Relaxed structures: Im-3m W(111) on F-43m AlSb(111)B

4 cells of W(111) on 4 of AlSb(111)B, with [1-10] along [10-1]; the film is strained by −2.4% and −2.4% in the plane and +2.3% along its normal. The learned potential PET-MAD placed the film on the substrate, for up to three pairs of terminations. DFT then relaxed up to 6 Å on each side of the interface, with the rest of the substrate held and the rest of the film rigid, and the same atoms of each slab alone.

The interface (Al28Sb28W52), relaxed in r2SCAN+rVV10:
108
Lattice="8.7189 0 0 4.3594 7.5508 0 0 0 50.4" pbc="T T F"
Sb 10.894 6.284 7.358
Al 12.833 7.406 9.045
Al 10.907 4.047 9.059
Al 8.963 7.416 9.056
Sb 2.177 1.253 9.58
Al 6.552 3.776 9.985
Sb 6.549 1.225 10.28
Sb 4.342 5.051 10.281
Sb 8.759 5.056 10.28
Al 2.178 1.259 12.544
Al 6.54 1.268 12.917
Al 4.369 5.029 12.917
Al 8.71 5.028 12.917
Sb 4.359 2.517 13.696
Sb 8.719 2.517 13.696
Sb 6.539 6.292 13.696
Sb 10.899 6.292 13.696
Al 4.359 2.517 16.366
Al 8.719 2.517 16.366
Al 6.539 6.292 16.366
Al 10.899 6.292 16.366
Sb 0 0 17.256
Sb 4.359 0 17.256
Sb 2.18 3.775 17.256
Sb 6.539 3.775 17.256
Al 0 0 19.925
Al 4.359 0 19.925
Al 2.18 3.775 19.925
Al 6.539 3.775 19.925
Sb 2.18 1.258 20.815
Sb 6.539 1.258 20.815
Sb 4.359 5.034 20.815
Sb 8.719 5.034 20.815
Al 2.18 1.258 23.485
Al 6.539 1.258 23.485
Al 4.359 5.034 23.485
Al 8.719 5.034 23.485
Sb 4.359 2.517 24.375
Sb 8.719 2.517 24.375
Sb 6.539 6.292 24.375
Sb 10.899 6.292 24.375
Al 4.317 2.495 27.023
Al 8.744 2.498 27.023
Al 6.532 6.329 27.023
Al 10.895 6.294 27.098
Sb 6.531 3.774 27.815
Sb 0.008 0.008 27.974
Sb 4.34 0.004 27.968
Sb 10.889 3.762 27.968
Al 6.554 3.79 30.435
Al 0.873 0.509 30.492
Al 3.493 0.508 30.486
Al 2.182 2.777 30.487
Sb 6.56 1.097 31.015
Sb 4.224 5.141 31.015
Sb 8.905 5.147 31.01
W 4.359 2.522 32.184
W 8.719 2.532 32.176
W 6.548 6.293 32.175
W 10.915 6.308 32.339
W 0.028 0.021 33.036
W 4.34 0.014 33.031
W 2.178 3.76 33.031
W 6.527 3.774 33.07
W 2.183 1.266 33.98
W 6.543 1.26 34.014
W 4.358 5.044 34.014
W 8.723 5.042 34.009
W 4.347 2.515 34.897
W 8.711 2.518 34.899
W 6.532 6.293 34.899
W 10.889 6.292 34.943
W 4.35 0.002 35.851
W 8.713 0.002 35.853
W 6.528 3.775 35.854
W 10.891 3.775 35.851
W 2.173 1.26 36.766
W 6.533 1.263 36.783
W 4.355 5.035 36.783
W 8.71 5.034 36.781
W 4.348 2.515 37.721
W 8.707 2.515 37.721
W 6.528 6.291 37.721
W 10.887 6.291 37.721
W 6.529 3.775 38.655
W 10.889 3.775 38.655
W 8.709 7.55 38.655
W 13.068 7.55 38.655
W 2.171 1.258 39.589
W 6.53 1.258 39.589
W 4.35 5.034 39.589
W 8.71 5.034 39.589
W 4.351 2.517 40.527
W 8.711 2.517 40.527
W 6.531 6.293 40.527
W 10.891 6.293 40.527
W 4.352 0.002 41.488
W 8.712 0.002 41.488
W 6.532 3.778 41.488
W 10.891 3.778 41.488
W 2.174 1.26 42.325
W 6.534 1.26 42.325
W 4.354 5.035 42.325
W 8.713 5.035 42.325
W 4.353 2.518 43.084
W 8.712 2.518 43.084
W 6.533 6.293 43.084
W 10.892 6.293 43.084

The strained slab of Im-3m W(111) alone (W52), relaxed in r2SCAN+rVV10:
52
Lattice="8.7189 0 0 4.3594 7.5508 0 0 0 24" pbc="T T F"
W 4.336 2.513 6.634
W 8.695 2.513 6.634
W 6.516 6.288 6.634
W 10.875 6.288 6.634
W 4.347 0.002 7.401
W 8.706 0.002 7.401
W 6.526 3.777 7.401
W 10.886 3.777 7.401
W 2.175 1.265 8.18
W 6.534 1.265 8.18
W 4.354 5.04 8.18
W 8.714 5.04 8.18
W 4.348 2.519 9.19
W 8.707 2.519 9.19
W 6.528 6.295 9.19
W 10.887 6.295 9.19
W 4.349 0.003 10.105
W 8.709 0.003 10.105
W 6.529 3.779 10.105
W 10.888 3.779 10.105
W 2.17 1.262 11.054
W 6.529 1.262 11.054
W 4.349 5.037 11.054
W 8.709 5.037 11.054
W 4.346 2.519 11.999
W 8.706 2.519 11.999
W 6.526 6.294 11.999
W 10.886 6.294 11.999
W 4.348 0.002 12.933
W 8.707 0.002 12.933
W 6.528 3.778 12.933
W 10.887 3.778 12.933
W 2.169 1.262 13.867
W 6.529 1.262 13.867
W 4.349 5.037 13.867
W 8.708 5.037 13.867
W 4.35 2.52 14.806
W 8.709 2.52 14.806
W 6.53 6.296 14.806
W 10.889 6.296 14.806
W 4.351 0.005 15.766
W 8.71 0.005 15.766
W 6.53 3.781 15.766
W 10.89 3.781 15.766
W 2.173 1.263 16.604
W 6.532 1.263 16.604
W 4.352 5.039 16.604
W 8.712 5.039 16.604
W 4.351 2.521 17.362
W 8.711 2.521 17.362
W 6.531 6.296 17.362
W 10.89 6.296 17.362

The interface (Al28Sb28W52), relaxed in r2SCAN+rVV10:
108
Lattice="8.7189 0 0 4.3594 7.5508 0 0 0 48" pbc="T T F"
Sb 4.366 0.295 6.928
Sb 2.45 3.615 6.926
Sb 6.287 3.62 6.928
Al 8.725 2.696 6.97
Al 6.704 6.192 6.967
Al 10.739 6.187 6.974
Sb 4.363 7.543 7.061
Al 4.37 0.004 9.614
Al 2.187 3.78 9.612
Al 6.548 3.781 9.613
Al 0.009 0.005 9.769
Sb 2.207 1.273 10.577
Sb 6.532 1.274 10.577
Sb 4.367 5.019 10.576
Sb 8.728 5.04 10.554
Al 2.18 1.258 13.231
Al 6.539 1.258 13.231
Al 4.359 5.034 13.231
Al 8.719 5.034 13.231
Sb 4.359 2.517 14.121
Sb 8.719 2.517 14.121
Sb 6.539 6.292 14.121
Sb 10.899 6.292 14.121
Al 4.359 2.517 16.791
Al 8.719 2.517 16.791
Al 6.539 6.292 16.791
Al 10.899 6.292 16.791
Sb 0 0 17.681
Sb 4.359 0 17.681
Sb 2.18 3.775 17.681
Sb 6.539 3.775 17.681
Al 0 0 20.35
Al 4.359 0 20.35
Al 2.18 3.775 20.35
Al 6.539 3.775 20.35
Sb 2.18 1.258 21.24
Sb 6.539 1.258 21.24
Sb 4.359 5.034 21.24
Sb 8.719 5.034 21.24
Al 2.18 1.258 23.91
Al 6.539 1.258 23.91
Al 4.359 5.034 23.91
Al 8.719 5.034 23.91
Sb 8.722 2.519 24.718
Sb 4.358 2.522 24.803
Sb 6.534 6.289 24.824
Sb 10.902 6.289 24.803
Al 8.713 2.515 27.322
Al 4.34 2.578 27.442
Al 10.94 6.247 27.442
Al 6.368 6.195 27.475
Sb 8.661 0.159 28.377
Sb 6.647 3.648 28.377
Sb 10.795 3.716 28.385
Sb 8.684 7.533 28.393
Al 4.377 5.046 29.514
W 4.375 2.49 30.112
W 6.578 6.316 30.15
W 10.882 6.321 30.113
W 8.732 2.526 30.201
W 4.36 0.002 31.135
W 8.722 0.009 31.096
W 6.547 3.776 31.096
W 10.892 3.773 31.111
W 2.193 1.26 31.995
W 6.542 1.262 31.989
W 8.725 5.047 31.994
W 4.366 5.04 32.092
W 4.357 2.514 32.919
W 8.709 2.513 32.92
W 6.536 6.292 32.925
W 10.894 6.294 32.919
W 4.36 0.002 33.896
W 8.719 0.009 33.892
W 6.545 3.773 33.892
W 10.892 3.774 33.888
W 2.177 1.258 34.785
W 6.529 1.254 34.785
W 4.35 5.03 34.805
W 8.716 5.035 34.785
W 4.352 2.515 35.739
W 8.711 2.515 35.739
W 6.532 6.29 35.739
W 10.891 6.29 35.739
W 6.533 3.774 36.673
W 10.893 3.774 36.673
W 8.713 7.549 36.673
W 13.072 7.549 36.673
W 2.175 1.258 37.607
W 6.534 1.258 37.607
W 4.354 5.033 37.607
W 8.714 5.033 37.607
W 4.356 2.516 38.545
W 8.715 2.516 38.545
W 6.535 6.292 38.545
W 10.895 6.292 38.545
W 4.356 0.002 39.506
W 8.716 0.002 39.506
W 6.536 3.777 39.506
W 10.895 3.777 39.506
W 2.178 1.259 40.343
W 6.538 1.259 40.343
W 4.358 5.035 40.343
W 8.717 5.035 40.343
W 4.357 2.517 41.102
W 8.716 2.517 41.102
W 6.537 6.292 41.102
W 10.896 6.292 41.102
